Relaxed structures from a DFT study of these cases:
- solid Cu(C8H13N2)2 (C8H13N2 has SMILES CN=C(C)C=C1CCC[N-]1); molecular crystal, 8 formula units per primitive cell, an ordered model of a disordered crystal
- gaseous Cu(C8H13N2)2 (C8H13N2 has SMILES CN=C(C)C=C1CCC[N-]1); 8 formula units per primitive cell, an ordered model of a disordered crystal

They can include metastable forms, forms that only their symmetry keeps from distorting, and reference structures, such as a clean host or a free molecule. Many lattices were held, and may come from another functional.

The crystal (Cu(C8H13N2)2, net moment 8 μB), relaxed in rev-vdW-DF2 with the lattice free:
{"group": "Pbca", "cell": {"a": 10.612, "b": 20.156, "c": 14.861}, "sites": [["C", "8c", 0.0253, 0.6876, 0.518], ["C", "8c", 0.0258, 0.2353, 0.0539], ["C", "8c", 0.0261, 0.0021, 0.718], ["C", "8c", 0.0326, 0.0879, 0.1857], ["C", "8c", 0.0401, 0.1993, 0.5016], ["C", "8c", 0.0419, 0.5475, 0.7172], ["C", "8c", 0.0853, 0.0324, 0.6434], ["C", "8c", 0.0859, 0.7339, 0.586], ["C", "8c", 0.1416, 0.5001, 0.0703], ["C", "8c", 0.1661, 0.7108, 0.654], ["C", "8c", 0.1941, 0.0366, 0.4893], ["C", "8c", 0.2022, 0.2121, 0.7928], ["C", "8c", 0.2078, 0.5812, 0.9726], ["C", "8c", 0.2161, 0.7486, 0.7256], ["C", "8c", 0.2255, 0.017, 0.9435], ["C", "8c", 0.2481, 0.654, 0.3145], ["Cu", "8c", 0.1006, 0.6301, 0.15], ["H", "8c", 0.0087, 0.5414, 0.6473], ["H", "8c", 0.0167, 0.57, 0.3753], ["H", "8c", 0.0194, 0.155, 0.5423], ["H", "8c", 0.029, 0.1423, 0.1857], ["H", "8c", 0.0297, 0.5998, 0.7363], ["H", "8c", 0.0433, 0.7416, 0.3912], ["H", "8c", 0.0513, 0.16, 0.9481], ["H", "8c", 0.0842, 0.0866, 0.6413], ["H", "8c", 0.0917, 0.6502, 0.4921], ["H", "8c", 0.1046, 0.2311, 0.7916], ["H", "8c", 0.1152, 0.219, 0.0841], ["H", "8c", 0.1154, 0.0526, 0.4455], ["H", "8c", 0.1288, 0.0163, 0.9712], ["H", "8c", 0.1326, 0.5942, 0.924], ["H", "8c", 0.1326, 0.0732, 0.1795], ["H", "8c", 0.1375, 0.1933, 0.4761], ["H", "8c", 0.1441, 0.5364, 0.7163], ["H", "8c", 0.1495, 0.1625, 0.3212], ["H", "8c", 0.1904, 0.6582, 0.6523], ["H", "8c", 0.2, 0.1587, 0.7779], ["H", "8c", 0.2032, 0.6711, 0.3775], ["H", "8c", 0.2197, 0.0116, 0.8699], ["H", "8c", 0.2291, 0.1244, 0.9785], ["H", "8c", 0.233, 0.6002, 0.3091], ["H", "8c", 0.2372, 0.2188, 0.8622], ["H", "8c", 0.2469, 0.0814, 0.5088], ["N", "8c", 0.0253, 0.5632, 0.2316], ["N", "8c", 0.0478, 0.7039, 0.0747], ["N", "8c", 0.1529, 0.5653, 0.0608], ["N", "8c", 0.1957, 0.6866, 0.2354]]}

A free molecule (16 C, 1 Cu, 26 H and 4 N atoms, net moment 1 μB), relaxed in rev-vdW-DF2:
47
pbc="F F F"
H 0.385 -2.865 -3.276
H 0.006 2.553 3.534
H 3.371 -1.245 -3.22
H 2.578 -2.814 -3.513
H 3.521 -2.54 -2.025
H 2.503 0.299 4.047
H 1.018 -0.5 4.579
H 1.218 1.252 4.834
H 3.508 0.304 -1.556
H 2.897 0.549 0.097
H 3.664 -0.999 -0.348
H 1.283 -1.971 2.902
H 2.755 -1.174 2.289
H 1.663 -2.027 1.165
H -2.451 -1.868 -3.51
H -2.101 -3.459 -2.799
H -1.864 3.923 2.369
H -0.561 4.517 1.316
H -3.012 0.1 -1.379
H -2.9 -0.67 0.221
H -1.982 1.935 -1.307
H -0.641 3.096 -1.298
H -3.241 -2.885 -0.724
H -4.253 -1.94 -1.849
H -2.387 4.504 -0.32
H -3.15 3.1 0.471
C 0.345 -2.12 -2.48
C 0.064 1.912 2.654
C 1.575 -1.577 -2.051
C 0.781 0.703 2.789
C -0.926 -1.794 -1.992
C -0.584 2.372 1.501
N 1.673 -0.667 -1.085
N 0.911 -0.183 1.805
N -1.194 -0.938 -1.012
N -0.635 1.75 0.328
C 2.825 -2.075 -2.742
C 1.412 0.429 4.136
C 2.999 -0.19 -0.708
C 1.693 -1.389 2.057
C -2.202 -2.389 -2.566
C -1.305 3.709 1.446
C -2.647 -0.8 -0.842
C -1.367 2.567 -0.649
C -3.23 -2.075 -1.471
C -2.184 3.556 0.197
Cu 0.168 0.024 -0.017

A free molecule (16 C, 1 Cu, 26 H and 4 N atoms, net moment 1 μB), relaxed in rev-vdW-DF2:
47
pbc="F F F"
H 0.382 -2.857 -3.283
H -0.005 2.525 3.552
H 3.374 -1.245 -3.227
H 2.574 -2.811 -3.522
H 3.518 -2.542 -2.034
H 1.21 1.218 4.842
H 2.496 0.269 4.052
H 1.008 -0.532 4.572
H 3.513 0.309 -1.563
H 2.906 0.546 0.093
H 3.67 -1 -0.363
H 1.289 -1.985 2.884
H 2.76 -1.183 2.277
H 1.67 -2.029 1.147
H -2.451 -1.852 -3.517
H -2.105 -3.442 -2.805
H -1.878 3.898 2.394
H -0.575 4.51 1.353
H -3.006 0.12 -1.39
H -2.895 -0.646 0.212
H -1.97 1.95 -1.304
H -0.636 3.119 -1.275
H -3.242 -2.863 -0.728
H -4.253 -1.918 -1.854
H -2.395 4.505 -0.29
H -3.152 3.087 0.483
C 0.345 -2.112 -2.488
C 0.059 1.893 2.666
C 1.576 -1.572 -2.058
C 0.779 0.686 2.791
C -0.925 -1.781 -1.999
C -0.586 2.363 1.515
N 1.677 -0.662 -1.093
N 0.916 -0.191 1.799
N -1.191 -0.922 -1.021
N -0.629 1.754 0.335
C 2.824 -2.073 -2.75
C 1.405 0.4 4.138
C 3.005 -0.189 -0.717
C 1.699 -1.397 2.043
C -2.203 -2.372 -2.573
C -1.315 3.697 1.472
C -2.643 -0.78 -0.851
C -1.362 2.578 -0.636
C -3.229 -2.055 -1.477
C -2.188 3.552 0.218
Cu 0.176 0.032 -0.023
